Relaxed structures: ZrPt7Ge2

Films of ZrPt7Ge2 with (100) faces were cut to different thicknesses. Each has the bulk's composition, and bare surfaces. Indices refer to the conventional cell of the ordered crystal (I4/mmm). The in-plane lattice was held at the bulk's, and all atoms relaxed.

ZrPt7Ge2 (I4/mmm), relaxed in PBEsol:
{"group": "I4/mmm", "cell": {"a": 4.007, "c": 20.196}, "sites": [["Ge", "4e", 0, 0, 0.3255], ["Pt", "2b", 0, 0, 0.5], ["Pt", "4d", 0, 0.5, 0.25], ["Pt", "8g", 0, 0.5, 0.0987], ["Zr", "2a", 0, 0, 0]]}

ZrPt7Ge2 (I4/mmm), relaxed in r2SCAN+D3(BJ):
{"group": "I4/mmm", "cell": {"a": 4.011, "c": 20.157}, "sites": [["Ge", "4e", 0, 0, 0.3253], ["Pt", "2b", 0, 0, 0.5], ["Pt", "4d", 0, 0.5, 0.25], ["Pt", "8g", 0, 0.5, 0.0994], ["Zr", "2a", 0, 0, 0]]}

The (100) surface of ZrPt7Ge2 (I4/mmm), 4.0 Å film, relaxed in r2SCAN:
20
Lattice="20.2781 0 0 0 4.0279 0 0 0 15.0038" pbc="T T F"
Ge 3.585 2.014 6.314
Ge 16.693 2.014 6.314
Pt 2.097 0.001 6.46
Pt 18.181 0.001 6.46
Pt 0 2.014 6.481
Pt 4.991 0.001 6.58
Pt 8.106 0.001 6.647
Pt 12.172 0.001 6.647
Pt 15.287 0.001 6.58
Zr 10.139 2.014 6.808
Zr 0 0.001 8.196
Pt 2.033 2.014 8.357
Pt 5.148 2.014 8.424
Pt 15.13 2.014 8.424
Pt 18.246 2.014 8.357
Pt 10.139 0.001 8.523
Pt 8.042 2.014 8.543
Pt 12.236 2.014 8.543
Ge 6.554 0.001 8.69
Ge 13.724 0.001 8.69

The (100) surface of ZrPt7Ge2 (I4/mmm), 4.0 Å film, relaxed in PBEsol:
20
Lattice="20.1954 0 0 0 4.0067 0 0 0 15.0038" pbc="T T F"
Ge 3.598 2.004 6.279
Ge 16.597 2.004 6.279
Pt 2.096 0.001 6.492
Pt 18.099 0.001 6.492
Pt 0 2.004 6.52
Pt 5.013 0.001 6.572
Pt 15.182 0.001 6.572
Pt 8.032 0.001 6.669
Pt 12.163 0.001 6.669
Zr 10.098 2.004 6.785
Zr 0 0.001 8.219
Pt 2.066 2.004 8.335
Pt 18.13 2.004 8.335
Pt 5.085 2.004 8.431
Pt 15.111 2.004 8.431
Pt 10.098 0.001 8.483
Pt 8.001 2.004 8.512
Pt 12.194 2.004 8.512
Ge 6.5 0.001 8.725
Ge 13.696 0.001 8.725

The (100) surface of ZrPt7Ge2 (I4/mmm), 4.0 Å film, relaxed in r2SCAN+D3(BJ):
20
Lattice="20.1563 0 0 0 4.0115 0 0 0 15.0038" pbc="T T F"
Ge 3.614 2.006 6.278
Ge 16.542 2.006 6.278
Pt 2.123 0.001 6.464
Pt 5.042 0.001 6.547
Pt 15.115 0.001 6.547
Pt 18.033 0.001 6.464
Pt 0 2.006 6.485
Pt 8.021 0.001 6.661
Pt 12.135 0.001 6.661
Zr 10.078 2.006 6.808
Zr 0 0.001 8.196
Pt 2.057 2.006 8.342
Pt 18.099 2.006 8.342
Pt 10.078 0.001 8.519
Pt 5.036 2.006 8.457
Pt 7.955 2.006 8.54
Pt 12.201 2.006 8.54
Pt 15.12 2.006 8.457
Ge 6.464 0.001 8.726
Ge 13.692 0.001 8.726

The (100) surface of ZrPt7Ge2 (I4/mmm), 6.0 Å film, relaxed in r2SCAN:
30
Lattice="20.2781 0 0 0 4.0279 0 0 0 17.0076" pbc="T T F"
Ge 3.499 2.015 6.336
Ge 16.78 2.015 6.336
Pt 8.251 0 6.534
Pt 12.027 0 6.534
Zr 10.139 2.014 6.543
Pt 2.027 0.001 6.589
Pt 4.89 0.001 6.638
Pt 15.388 0.001 6.638
Pt 18.251 0.001 6.589
Pt 0 2.015 6.595
Zr 0 0.001 8.504
Ge 6.555 0.001 8.504
Pt 10.139 0.001 8.504
Ge 13.723 0.001 8.504
Pt 2.12 2.015 8.504
Pt 5.119 2.015 8.504
Pt 8.134 2.015 8.504
Pt 12.144 2.015 8.504
Pt 15.159 2.015 8.504
Pt 18.158 2.015 8.504
Pt 2.027 0.001 10.418
Pt 4.89 0.001 10.37
Pt 15.388 0.001 10.37
Pt 18.251 0.001 10.418
Pt 0 2.015 10.413
Pt 8.251 0.001 10.474
Pt 12.027 0.001 10.474
Zr 10.139 2.015 10.465
Ge 3.499 2.015 10.672
Ge 16.78 2.015 10.672

The (100) surface of ZrPt7Ge2 (I4/mmm), 6.0 Å film, relaxed in PBEsol:
30
Lattice="20.1954 0 0 0 4.0067 0 0 0 17.0076" pbc="T T F"
Ge 3.479 2.004 6.325
Ge 16.717 2.004 6.325
Pt 2.009 0.001 6.605
Pt 4.869 0.001 6.64
Pt 8.196 0 6.557
Pt 11.999 0 6.557
Pt 15.326 0.001 6.64
Pt 18.187 0.001 6.605
Pt 0 2.004 6.607
Zr 10.098 2.004 6.56
Zr 0 0.001 8.504
Ge 6.522 0.001 8.504
Pt 10.098 0.001 8.504
Ge 13.673 0.001 8.504
Pt 2.106 2.004 8.504
Pt 5.073 2.004 8.504
Pt 8.112 2.004 8.504
Pt 12.083 2.004 8.504
Pt 15.123 2.004 8.504
Pt 18.09 2.004 8.504
Pt 2.009 0.001 10.402
Pt 4.869 0.001 10.368
Pt 15.326 0.001 10.368
Pt 18.187 0.001 10.402
Pt 0 2.004 10.4
Zr 10.098 2.004 10.447
Pt 8.196 0.001 10.45
Pt 11.999 0.001 10.45
Ge 3.479 2.004 10.682
Ge 16.717 2.004 10.682

The (100) surface of ZrPt7Ge2 (I4/mmm), 6.0 Å film, relaxed in r2SCAN+D3(BJ):
30
Lattice="20.1563 0 0 0 4.0115 0 0 0 17.0076" pbc="T T F"
Ge 3.492 2.007 6.324
Ge 16.664 2.007 6.324
Pt 8.181 0.001 6.527
Pt 11.975 0.001 6.527
Zr 10.078 2.007 6.536
Pt 2.025 0.001 6.589
Pt 4.893 0.001 6.617
Pt 15.264 0.001 6.617
Pt 18.131 0.001 6.589
Pt 0 2.007 6.597
Zr 0 0.001 8.504
Ge 6.518 0.001 8.504
Pt 10.078 0.001 8.504
Ge 13.638 0.001 8.504
Pt 2.12 2.006 8.504
Pt 5.08 2.006 8.504
Pt 8.085 2.006 8.504
Pt 12.071 2.006 8.504
Pt 15.076 2.006 8.504
Pt 18.036 2.006 8.504
Pt 2.025 0.001 10.419
Pt 4.893 0.001 10.391
Pt 15.264 0.001 10.391
Pt 18.131 0.001 10.419
Pt 0 2.006 10.411
Pt 8.181 0.001 10.48
Pt 11.975 0.001 10.48
Zr 10.078 2.006 10.472
Ge 3.492 2.006 10.684
Ge 16.664 2.006 10.684

The (100) surface of ZrPt7Ge2 (I4/mmm), 8.0 Å film, relaxed in r2SCAN:
40
Lattice="20.2781 0 0 0 4.0279 0 0 0 19.0114" pbc="T T F"
Ge 3.476 2.015 6.317
Ge 16.802 2.015 6.317
Pt 8.237 0.001 6.508
Pt 12.042 0.001 6.508
Pt 2.052 0.001 6.582
Pt 4.882 0.001 6.63
Pt 15.396 0.001 6.63
Pt 18.226 0.001 6.582
Pt 0 2.015 6.604
Zr 10.139 2.015 6.606
Zr 0 0.001 8.416
Ge 6.561 0.001 8.447
Ge 13.717 0.001 8.447
Pt 10.139 0.001 8.503
Pt 2.075 2.015 8.543
Pt 5.076 2.015 8.508
Pt 8.12 2.015 8.492
Pt 12.158 2.015 8.492
Pt 15.202 2.015 8.508
Pt 18.203 2.015 8.543
Pt 2.019 0.001 10.519
Pt 5.063 0.001 10.503
Pt 8.064 0.001 10.469
Pt 12.214 0.001 10.469
Pt 15.215 0.001 10.503
Pt 18.259 0.001 10.519
Pt 0 2.015 10.509
Ge 3.578 2.015 10.565
Zr 10.139 2.015 10.595
Ge 16.7 2.015 10.565
Zr 0 0.001 12.406
Pt 10.139 0.001 12.407
Pt 5.257 2.015 12.381
Pt 8.087 2.015 12.429
Pt 12.191 2.015 12.429
Pt 15.021 2.015 12.381
Pt 1.902 2.015 12.504
Pt 18.376 2.015 12.504
Ge 6.663 0.001 12.694
Ge 13.615 0.001 12.694

The (100) surface of ZrPt7Ge2 (I4/mmm), 8.0 Å film, relaxed in PBEsol:
40
Lattice="20.1954 0 0 0 4.0067 0 0 0 19.0114" pbc="T T F"
Ge 3.444 2.004 6.31
Ge 16.752 2.004 6.31
Pt 8.19 0.001 6.527
Pt 12.005 0.001 6.527
Pt 2.027 0.001 6.611
Pt 4.848 0.001 6.64
Pt 15.348 0.001 6.64
Pt 18.168 0.001 6.611
Pt 0 2.004 6.636
Zr 10.098 2.004 6.612
Zr 0 0.001 8.448
Ge 6.529 0.001 8.447
Ge 13.666 0.001 8.447
Pt 10.098 0.001 8.494
Pt 5.039 2.004 8.508
Pt 8.094 2.004 8.489
Pt 12.102 2.004 8.489
Pt 15.156 2.004 8.508
Pt 2.06 2.004 8.554
Pt 18.135 2.004 8.554
Pt 2.004 0.001 10.522
Pt 5.059 0.001 10.503
Pt 8.037 0.001 10.458
Pt 12.158 0.001 10.458
Pt 15.137 0.001 10.503
Pt 18.191 0.001 10.522
Pt 0 2.004 10.517
Ge 3.569 2.004 10.565
Zr 10.098 2.004 10.564
Ge 16.627 2.004 10.565
Zr 0 0.001 12.399
Pt 10.098 0.001 12.376
Pt 5.25 2.004 12.371
Pt 8.07 2.004 12.401
Pt 12.125 2.004 12.401
Pt 14.945 2.004 12.371
Pt 1.907 2.004 12.485
Pt 18.288 2.004 12.485
Ge 6.654 0.001 12.701
Ge 13.541 0.001 12.701

The (100) surface of ZrPt7Ge2 (I4/mmm), 8.0 Å film, relaxed in r2SCAN+D3(BJ):
40
Lattice="20.1563 0 0 0 4.0115 0 0 0 19.0114" pbc="T T F"
Ge 3.476 2.007 6.299
Ge 16.68 2.007 6.299
Pt 8.164 0.001 6.518
Pt 11.993 0.001 6.518
Pt 2.054 0.001 6.569
Pt 4.888 0.001 6.614
Pt 15.268 0.001 6.614
Pt 18.102 0.001 6.569
Pt 0 2.007 6.59
Zr 10.078 2.007 6.611
Zr 0 0.001 8.404
Ge 6.524 0.001 8.465
Pt 10.078 0.001 8.512
Ge 13.633 0.001 8.465
Pt 2.067 2.007 8.524
Pt 5.045 2.007 8.504
Pt 8.073 2.007 8.509
Pt 12.083 2.007 8.509
Pt 15.111 2.007 8.504
Pt 18.089 2.007 8.524
Pt 2.005 0.001 10.502
Pt 5.033 0.001 10.508
Pt 8.011 0.001 10.487
Pt 12.145 0.001 10.487
Pt 15.123 0.001 10.508
Pt 18.151 0.001 10.502
Pt 0 2.007 10.5
Ge 3.555 2.007 10.546
Ge 16.602 2.007 10.546
Zr 10.078 2.007 10.607
Zr 0 0.001 12.4
Pt 10.078 0.001 12.422
Pt 5.19 2.007 12.397
Pt 8.024 2.007 12.442
Pt 12.132 2.007 12.442
Pt 14.966 2.007 12.397
Pt 1.915 2.007 12.493
Pt 18.242 2.007 12.493
Ge 6.602 0.001 12.712
Ge 13.554 0.001 12.712
